Relaxed structures from a DFT study of Al on Ru's site at the top of the slip by [001] on (110) in RuAl (Pm-3m)

They can include metastable forms and reference structures, such as a clean host or a free molecule. Learned potentials proposed many of the starting structures, and made any amorphous part.

A guest at one site (Al61Ru59, net moment 2.6 μB), relaxed in r2SCAN with the slip held:
120
Lattice="0 8.4377 0 -8.9495 0 0 -1.4916 0 21.4073" pbc="T T T"
Al -4.474 0.001 1.016
Al -1.489 -0.001 1.022
Ru -8.949 2.109 1.04
Ru -5.971 2.109 1.032
Ru -2.979 2.109 1.031
Al -7.462 4.22 1.021
Al -4.474 4.218 1.016
Al -1.489 4.219 1.022
Ru -8.95 6.328 1.033
Ru -5.964 6.328 1.038
Ru -2.984 6.328 1.037
Al -7.462 8.436 1.021
Al -4.475 2.109 3.12
Ru -8.949 4.223 3.127
Ru -5.966 4.221 3.119
Ru -2.984 4.22 3.12
Ru -8.949 8.433 3.127
Ru -5.966 8.436 3.119
Ru -2.984 8.437 3.12
Al -7.462 2.109 3.151
Al -1.488 2.109 3.151
Al -7.461 6.328 3.153
Al -4.474 6.328 3.159
Al -1.489 6.328 3.154
Al -7.458 0.005 5.231
Al -1.49 0.004 5.23
Ru -5.936 2.109 5.228
Ru -3.014 2.109 5.23
Al -7.458 4.214 5.231
Al -4.476 4.236 5.227
Al -1.49 4.214 5.23
Al -4.476 8.42 5.227
Ru -8.95 2.109 5.262
Ru -8.95 6.328 5.267
Ru -5.978 6.328 5.26
Ru -2.971 6.328 5.262
Ru -5.966 0 7.34
Al -7.379 2.109 7.269
Al -1.571 2.109 7.27
Ru -5.966 4.219 7.34
Ru -2.982 4.22 7.338
Ru -2.982 8.436 7.338
Ru -8.949 0.047 7.398
Al -4.474 2.109 7.402
Ru -8.949 4.171 7.398
Al -7.465 6.328 7.393
Al -4.477 6.328 7.364
Al -1.485 6.328 7.394
Al -4.473 0.066 9.31
Al -4.473 4.153 9.31
Al -7.396 4.326 9.326
Al -1.555 4.324 9.324
Al -7.396 8.331 9.326
Al -1.555 8.333 9.324
Al -8.945 2.109 9.436
Ru -6.127 2.109 9.608
Ru -2.824 2.109 9.609
Ru -8.953 6.328 9.625
Ru -5.887 6.328 9.636
Ru -3.063 6.328 9.631
Ru -7.422 0 11.777
Ru -7.422 4.219 11.777
Ru -4.474 4.238 11.751
Ru -1.525 4.22 11.775
Ru -4.474 8.418 11.751
Ru -1.525 8.436 11.775
Al -5.943 2.109 12.049
Al -3.006 2.109 12.049
Al -8.954 2.109 12.077
Al -8.949 6.328 12.068
Al -5.968 6.328 12.082
Al -2.983 6.328 12.079
Al -8.949 0 13.958
Ru -7.452 2.109 14.024
Ru -4.476 2.109 14.033
Ru -1.499 2.109 14.027
Al -8.949 4.218 13.958
Al -5.961 4.221 13.982
Al -2.987 4.221 13.982
Ru -7.462 6.328 14.045
Ru -4.474 6.328 14.045
Ru -1.489 6.328 14.042
Al -5.961 8.436 13.982
Al -2.987 8.436 13.982
Ru -7.462 0.001 16.095
Ru -4.476 0.002 16.101
Ru -1.486 0.001 16.093
Al -8.949 2.109 16.13
Al -5.969 2.109 16.142
Al -2.981 2.109 16.14
Ru -7.462 4.218 16.095
Ru -4.476 4.217 16.101
Ru -1.486 4.217 16.093
Al -8.95 6.328 16.146
Al -5.966 6.328 16.144
Al -2.983 6.328 16.145
Al -5.969 0.002 18.206
Al -2.98 0 18.204
Ru -7.461 2.109 18.24
Ru -4.474 2.109 18.242
Ru -1.49 2.109 18.238
Al -8.95 4.22 18.206
Al -5.969 4.217 18.206
Al -2.98 4.219 18.204
Ru -7.456 6.328 18.242
Ru -4.475 6.328 18.243
Ru -1.492 6.328 18.241
Al -8.95 8.437 18.206
Ru -7.459 0 20.322
Ru -4.474 0.001 20.321
Al -8.953 2.109 20.341
Al -5.968 2.109 20.341
Al -2.978 2.109 20.34
Ru -7.459 4.219 20.322
Ru -4.474 4.218 20.321
Ru -1.492 4.221 20.322
Al -8.949 6.328 20.341
Al -5.965 6.328 20.343
Al -2.984 6.328 20.342
Ru -1.492 8.436 20.322

A guest at one site (Al61Ru59, net moment 4.2 μB), relaxed in r2SCAN with the slip held:
120
Lattice="0 8.4377 0 -8.9495 0 0 -1.4916 0 21.4073" pbc="T T T"
Al -7.468 0 1.002
Al -4.477 0 0.96
Al -1.482 0 1.002
Ru -8.948 2.116 1.043
Ru -5.967 2.111 1.039
Ru -2.982 2.11 1.039
Al -7.465 4.219 1.025
Al -4.475 4.219 1.029
Al -1.485 4.219 1.026
Ru -8.948 6.321 1.043
Ru -5.967 6.326 1.039
Ru -2.982 6.327 1.039
Ru -8.949 0 3.108
Ru -5.93 0 3.063
Ru -3.021 0 3.062
Ru -8.95 4.219 3.146
Ru -5.982 4.219 3.124
Ru -2.967 4.219 3.126
Al -7.462 2.108 3.169
Al -4.475 2.133 3.163
Al -1.487 2.108 3.168
Al -7.462 6.329 3.169
Al -4.475 6.304 3.163
Al -1.487 6.329 3.168
Al -7.361 0 5.078
Al -1.587 0 5.074
Al -4.475 0 5.211
Al -7.471 4.219 5.247
Al -4.476 4.219 5.217
Al -1.478 4.219 5.248
Ru -5.966 2.109 5.275
Ru -2.984 2.109 5.274
Ru -5.966 6.328 5.275
Ru -2.984 6.329 5.274
Ru -8.95 2.022 5.359
Ru -8.95 6.416 5.359
Al -8.946 0 7.194
Ru -6.058 0 7.33
Ru -2.888 0 7.327
Al -4.476 2.089 7.388
Al -7.398 2.194 7.413
Al -1.553 2.196 7.413
Ru -8.95 4.219 7.372
Ru -5.94 4.219 7.351
Ru -3.01 4.219 7.351
Al -7.398 6.243 7.413
Al -1.553 6.242 7.413
Al -4.476 6.348 7.388
Al -4.472 0 9.267
Al -7.451 4.219 9.339
Al -4.475 4.219 9.324
Al -1.497 4.219 9.34
Al -7.414 0 9.363
Al -1.533 0 9.364
Ru -8.952 2.06 9.588
Ru -5.961 2.104 9.612
Ru -2.989 2.104 9.611
Ru -5.961 6.334 9.612
Ru -2.989 6.334 9.611
Ru -8.952 6.378 9.588
Ru -4.473 0 11.725
Ru -7.469 0 11.776
Ru -1.483 0 11.778
Ru -7.447 4.219 11.782
Ru -4.475 4.219 11.753
Ru -1.497 4.219 11.783
Al -8.95 2.123 12.044
Al -8.95 6.315 12.044
Al -5.964 2.107 12.059
Al -2.987 2.109 12.058
Al -5.964 6.331 12.059
Al -2.987 6.329 12.058
Al -8.948 0 13.987
Al -5.963 0 13.974
Al -2.987 0 13.975
Ru -7.46 2.11 14.024
Ru -4.476 2.109 14.025
Ru -1.491 2.109 14.023
Al -8.949 4.219 13.987
Al -5.962 4.219 13.985
Al -2.986 4.219 13.986
Ru -7.46 6.327 14.024
Ru -4.476 6.329 14.025
Ru -1.491 6.328 14.023
Ru -7.457 0 16.093
Ru -4.475 0 16.091
Ru -1.493 0 16.091
Al -8.949 2.11 16.133
Al -5.967 2.109 16.135
Al -2.983 2.11 16.133
Ru -7.456 4.219 16.098
Ru -4.476 4.219 16.099
Ru -1.492 4.219 16.098
Al -8.949 6.328 16.133
Al -5.967 6.329 16.135
Al -2.983 6.328 16.133
Al -8.952 0 18.193
Al -5.965 0 18.197
Al -2.982 0 18.193
Ru -7.459 2.11 18.241
Ru -4.473 2.11 18.241
Ru -1.492 2.111 18.239
Al -8.948 4.219 18.204
Al -5.966 4.219 18.207
Al -2.985 4.219 18.204
Ru -7.459 6.328 18.241
Ru -4.473 6.328 18.241
Ru -1.492 6.327 18.239
Ru -7.465 0 20.304
Ru -4.469 0 20.306
Ru -1.492 0 20.309
Al -8.952 2.111 20.346
Al -5.966 2.11 20.342
Al -2.98 2.111 20.346
Ru -7.457 4.219 20.324
Ru -4.475 4.219 20.325
Ru -1.492 4.219 20.316
Al -8.952 6.327 20.346
Al -5.966 6.328 20.342
Al -2.98 6.327 20.346

A guest at one site (Al61Ru59, net moment 5.1 μB), relaxed in r2SCAN with the slip held:
120
Lattice="0 8.4377 0 -8.9495 0 0 -1.4916 0 21.4073" pbc="T T T"
Al -7.467 0.003 1.031
Al -1.484 0.002 1.031
Ru -8.949 2.109 1.027
Ru -5.936 2.109 0.996
Ru -3.013 2.109 0.996
Al -7.467 4.216 1.031
Al -4.475 4.235 1.015
Al -1.484 4.216 1.031
Ru -5.978 6.328 1.027
Ru -2.972 6.328 1.027
Al -4.475 8.422 1.015
Ru -8.948 6.328 1.053
Al -7.383 2.109 3.041
Al -1.566 2.109 3.042
Ru -5.962 0 3.119
Ru -2.987 0.001 3.119
Ru -5.962 4.219 3.119
Ru -2.987 4.218 3.119
Al -4.474 6.328 3.119
Ru -8.95 0.064 3.195
Al -4.474 2.109 3.171
Ru -8.95 4.155 3.195
Al -7.46 6.328 3.158
Al -1.491 6.328 3.158
Al -4.475 0.057 5.227
Al -4.475 4.162 5.227
Al -7.38 4.331 5.225
Al -1.571 4.331 5.225
Al -7.38 8.326 5.225
Al -1.571 8.325 5.225
Al -8.946 2.109 5.299
Ru -6.085 2.109 5.268
Ru -2.863 2.109 5.269
Ru -8.95 6.328 5.268
Ru -5.902 6.328 5.266
Ru -3.049 6.328 5.268
Ru -8.949 0.091 7.269
Ru -8.949 4.127 7.269
Ru -5.964 4.221 7.347
Ru -2.984 4.222 7.347
Ru -5.964 8.436 7.347
Ru -2.984 8.435 7.347
Al -4.474 2.109 7.363
Al -7.469 6.328 7.37
Al -4.477 6.328 7.421
Al -1.481 6.328 7.369
Al -7.369 2.109 7.52
Al -1.581 2.109 7.521
Al -7.468 0.001 9.3
Al -1.48 0.002 9.3
Al -7.468 4.218 9.3
Al -4.474 4.236 9.317
Al -1.48 4.217 9.3
Al -4.474 8.42 9.317
Ru -8.949 2.109 9.619
Ru -5.925 2.109 9.644
Ru -3.024 2.109 9.644
Ru -8.955 6.328 9.608
Ru -5.987 6.328 9.614
Ru -2.963 6.328 9.612
Ru -7.458 -0.001 11.748
Ru -1.487 -0.001 11.747
Ru -7.458 4.219 11.748
Ru -1.487 4.22 11.747
Ru -4.476 0.005 11.756
Ru -4.476 4.213 11.756
Al -8.949 2.109 12.06
Al -5.973 2.109 12.074
Al -2.98 2.109 12.073
Al -8.949 6.328 12.052
Al -5.964 6.328 12.056
Al -2.988 6.328 12.054
Al -5.967 0 13.98
Al -2.982 -0.001 13.977
Ru -7.462 2.109 14.03
Ru -4.475 2.109 14.032
Ru -1.489 2.109 14.028
Al -8.948 4.221 13.976
Al -5.967 4.219 13.98
Al -2.982 4.22 13.977
Ru -7.458 6.328 14.02
Ru -4.476 6.328 14.025
Ru -1.492 6.328 14.019
Al -8.948 8.436 13.976
Ru -4.474 0 16.096
Al -8.952 2.109 16.134
Al -5.967 2.109 16.136
Al -2.979 2.109 16.132
Ru -7.459 4.22 16.095
Ru -4.474 4.219 16.096
Ru -1.491 4.222 16.093
Al -8.948 6.328 16.13
Al -5.967 6.328 16.135
Al -2.984 6.328 16.131
Ru -7.459 8.436 16.095
Ru -1.491 8.435 16.093
Al -5.967 0.001 18.202
Ru -7.464 2.109 18.231
Ru -4.468 2.109 18.231
Ru -1.491 2.109 18.236
Al -8.953 4.22 18.203
Al -5.967 4.218 18.202
Al -2.98 4.22 18.203
Ru -7.459 6.328 18.24
Ru -4.474 6.328 18.24
Ru -1.492 6.328 18.232
Al -8.953 8.436 18.203
Al -2.98 8.437 18.203
Al -8.956 2.109 20.335
Al -5.966 2.109 20.303
Al -2.976 2.109 20.335
Ru -7.461 4.221 20.318
Ru -4.473 4.221 20.318
Ru -1.492 4.225 20.324
Al -8.959 6.328 20.345
Al -5.966 6.328 20.342
Al -2.974 6.328 20.345
Ru -7.461 8.436 20.318
Ru -4.473 8.436 20.318
Ru -1.492 8.432 20.324

A guest at one site (Al61Ru59, net moment 5 μB), relaxed in r2SCAN with the slip held:
120
Lattice="0 8.4377 0 -8.9495 0 0 -1.4916 0 21.4073" pbc="T T T"
Al -7.383 0 0.898
Al -1.568 0 0.9
Al -4.475 0 1.038
Ru -5.963 2.11 1.033
Ru -2.986 2.11 1.034
Al -7.468 4.219 1.028
Al -4.475 4.219 0.975
Al -1.483 4.219 1.029
Ru -5.963 6.328 1.033
Ru -2.986 6.328 1.034
Ru -8.949 2.036 1.109
Ru -8.949 6.402 1.109
Al -8.95 0 3.109
Ru -6.09 0 3.124
Ru -2.858 0 3.127
Ru -8.95 4.219 3.132
Ru -5.896 4.219 3.119
Ru -3.055 4.219 3.12
Al -4.474 2.047 3.158
Al -7.382 2.222 3.158
Al -1.567 2.222 3.158
Al -7.382 6.216 3.158
Al -1.567 6.215 3.158
Al -4.474 6.39 3.158
Al -4.475 0 5.217
Ru -8.949 2.046 5.2
Al -7.454 4.219 5.222
Al -1.495 4.219 5.221
Ru -8.949 6.392 5.2
Al -7.385 0 5.343
Al -1.564 0 5.345
Ru -5.962 2.108 5.271
Ru -2.988 2.109 5.272
Al -4.476 4.219 5.263
Ru -5.962 6.33 5.271
Ru -2.988 6.329 5.272
Ru -8.949 4.219 7.32
Ru -5.972 4.219 7.349
Ru -2.976 4.219 7.347
Ru -8.948 0 7.354
Ru -5.944 0 7.379
Ru -3.004 0 7.379
Al -7.461 2.108 7.374
Al -4.476 2.117 7.395
Al -1.489 2.107 7.374
Al -7.461 6.33 7.374
Al -4.476 6.32 7.395
Al -1.489 6.33 7.374
Al -7.46 0 9.317
Al -4.474 0 9.348
Al -1.488 0 9.316
Al -7.463 4.219 9.3
Al -4.474 4.219 9.309
Al -1.486 4.219 9.298
Ru -8.953 2.118 9.606
Ru -5.971 2.113 9.623
Ru -2.979 2.114 9.621
Ru -8.953 6.32 9.606
Ru -5.971 6.325 9.623
Ru -2.979 6.324 9.621
Ru -7.455 4.219 11.743
Ru -1.492 4.219 11.739
Ru -7.452 0 11.753
Ru -4.478 0 11.775
Ru -1.489 0 11.751
Ru -4.478 4.219 11.751
Al -8.95 2.11 12.054
Al -5.967 2.111 12.063
Al -2.984 2.11 12.061
Al -8.95 6.327 12.054
Al -5.967 6.327 12.063
Al -2.984 6.327 12.061
Al -8.951 0 13.967
Al -5.968 0 13.979
Al -2.978 0 13.973
Ru -7.461 2.111 14.026
Ru -4.475 2.11 14.028
Ru -1.491 2.113 14.026
Al -8.947 4.219 13.966
Al -5.966 4.219 13.975
Al -2.985 4.219 13.969
Ru -7.461 6.326 14.026
Ru -4.475 6.327 14.028
Ru -1.491 6.325 14.026
Ru -7.465 0 16.084
Ru -4.47 0 16.086
Ru -1.49 0 16.088
Al -8.952 2.111 16.138
Al -5.966 2.109 16.136
Al -2.98 2.11 16.138
Ru -7.458 4.219 16.092
Ru -4.475 4.219 16.094
Ru -1.492 4.219 16.082
Al -8.952 6.326 16.138
Al -5.966 6.329 16.136
Al -2.98 6.328 16.138
Al -8.956 0 18.193
Al -5.966 0 18.16
Al -2.977 0 18.192
Ru -7.459 2.111 18.24
Ru -4.473 2.112 18.24
Ru -1.492 2.114 18.242
Al -8.96 4.219 18.199
Al -5.966 4.219 18.202
Al -2.973 4.219 18.201
Ru -7.459 6.326 18.24
Ru -4.473 6.326 18.24
Ru -1.492 6.323 18.242
Ru -7.426 0 20.277
Ru -4.507 0 20.278
Ru -1.492 0 20.307
Al -5.966 2.128 20.341
Ru -7.475 4.219 20.307
Ru -4.459 4.219 20.308
Ru -1.491 4.219 20.332
Al -5.966 6.31 20.341
Al -8.959 2.107 20.353
Al -2.974 2.107 20.354
Al -8.959 6.331 20.353
Al -2.974 6.33 20.354

A guest at one site (Al61Ru59, net moment 4.7 μB), relaxed in r2SCAN with the slip held:
120
Lattice="0 8.4377 0 -8.9495 0 0 -1.4916 0 21.4073" pbc="T T T"
Al -4.475 0.058 1.02
Al -8.953 2.109 1.05
Ru -6.084 2.109 1.038
Ru -2.862 2.109 1.038
Al -4.475 4.161 1.02
Al -7.387 4.329 1.019
Al -1.563 4.33 1.02
Ru -8.949 6.328 1.037
Ru -5.901 6.328 1.039
Ru -3.048 6.328 1.038
Al -7.387 8.328 1.019
Al -1.563 8.326 1.02
Ru -5.963 -0.001 3.127
Ru -2.987 -0.001 3.128
Ru -8.949 0.077 3.058
Al -4.475 2.109 3.141
Ru -8.949 4.142 3.058
Ru -5.963 4.219 3.127
Ru -2.987 4.22 3.128
Al -7.468 6.328 3.148
Al -1.481 6.328 3.148
Al -4.474 6.328 3.196
Al -7.382 2.109 3.277
Al -1.568 2.109 3.28
Al -7.465 0.004 5.221
Al -1.484 0.003 5.22
Al -7.465 4.215 5.221
Al -4.476 4.239 5.231
Al -1.484 4.215 5.22
Al -4.476 8.417 5.231
Ru -8.949 2.109 5.278
Ru -5.932 2.109 5.309
Ru -3.019 2.109 5.312
Ru -8.948 6.328 5.254
Ru -5.982 6.328 5.276
Ru -2.967 6.328 5.277
Ru -8.948 4.228 7.339
Ru -5.966 4.22 7.342
Ru -2.982 4.22 7.339
Ru -8.948 8.429 7.339
Ru -5.966 8.436 7.342
Ru -2.982 8.437 7.339
Al -7.466 2.109 7.392
Al -4.477 2.109 7.434
Al -1.484 2.109 7.392
Al -7.464 6.328 7.387
Al -4.476 6.328 7.388
Al -1.486 6.328 7.385
Al -1.489 0 9.305
Al -7.459 4.22 9.307
Al -4.473 4.221 9.309
Al -1.489 4.219 9.305
Al -7.459 8.436 9.307
Al -4.473 8.436 9.309
Ru -8.951 2.109 9.609
Ru -5.974 2.109 9.62
Ru -2.977 2.109 9.618
Ru -8.954 6.328 9.616
Ru -5.968 6.328 9.618
Ru -2.98 6.328 9.614
Ru -7.456 -0.001 11.749
Ru -7.456 4.22 11.749
Ru -1.491 4.222 11.746
Ru -1.491 8.435 11.746
Ru -4.475 0 11.75
Ru -4.475 4.218 11.75
Al -8.954 2.109 12.05
Al -5.968 2.109 12.056
Al -2.98 2.109 12.054
Al -8.949 6.328 12.056
Al -5.968 6.328 12.058
Al -2.986 6.328 12.055
Al -8.952 -0.001 13.974
Al -5.965 0.001 13.974
Al -2.98 0 13.975
Ru -7.464 2.109 14.016
Ru -4.472 2.109 14.015
Ru -1.491 2.109 14.021
Al -8.952 4.219 13.974
Al -5.965 4.218 13.974
Al -2.98 4.219 13.975
Ru -7.458 6.328 14.026
Ru -4.476 6.328 14.024
Ru -1.493 6.328 14.018
Al -8.955 2.109 16.126
Al -5.965 2.109 16.094
Al -2.979 2.109 16.125
Ru -7.46 4.221 16.091
Ru -4.473 4.221 16.093
Ru -1.492 4.223 16.096
Al -8.958 6.328 16.135
Al -5.965 6.328 16.135
Al -2.974 6.328 16.135
Ru -7.46 8.436 16.091
Ru -4.473 8.435 16.093
Ru -1.492 8.433 16.096
Al -8.958 0.003 18.212
Al -2.975 0.002 18.213
Ru -7.426 2.109 18.198
Ru -4.507 2.109 18.199
Ru -1.492 2.109 18.224
Al -8.958 4.216 18.212
Al -5.966 4.236 18.2
Al -2.975 4.216 18.213
Ru -7.471 6.328 18.228
Ru -4.462 6.328 18.229
Ru -1.491 6.328 18.245
Al -5.966 8.42 18.2
Al -8.881 2.109 20.226
Al -3.052 2.109 20.226
Ru -7.455 0 20.317
Ru -4.478 0 20.318
Ru -7.455 4.219 20.317
Ru -4.478 4.219 20.318
Al -8.956 6.328 20.344
Al -5.967 6.328 20.306
Al -2.976 6.328 20.345
Ru -1.491 0.065 20.389
Al -5.966 2.109 20.359
Ru -1.491 4.154 20.389
